Relaxed crystal structures

HgZn3S4 (P-43m), relaxed in r2SCAN+rVV10:
{"group": "P-43m", "cell": {"a": 5.497}, "sites": [["Hg", "1a", 0, 0, 0], ["Zn", "3c", 0, 0.5, 0.5], ["S", "4e", 0.2643, 0.2643, 0.2643]]}
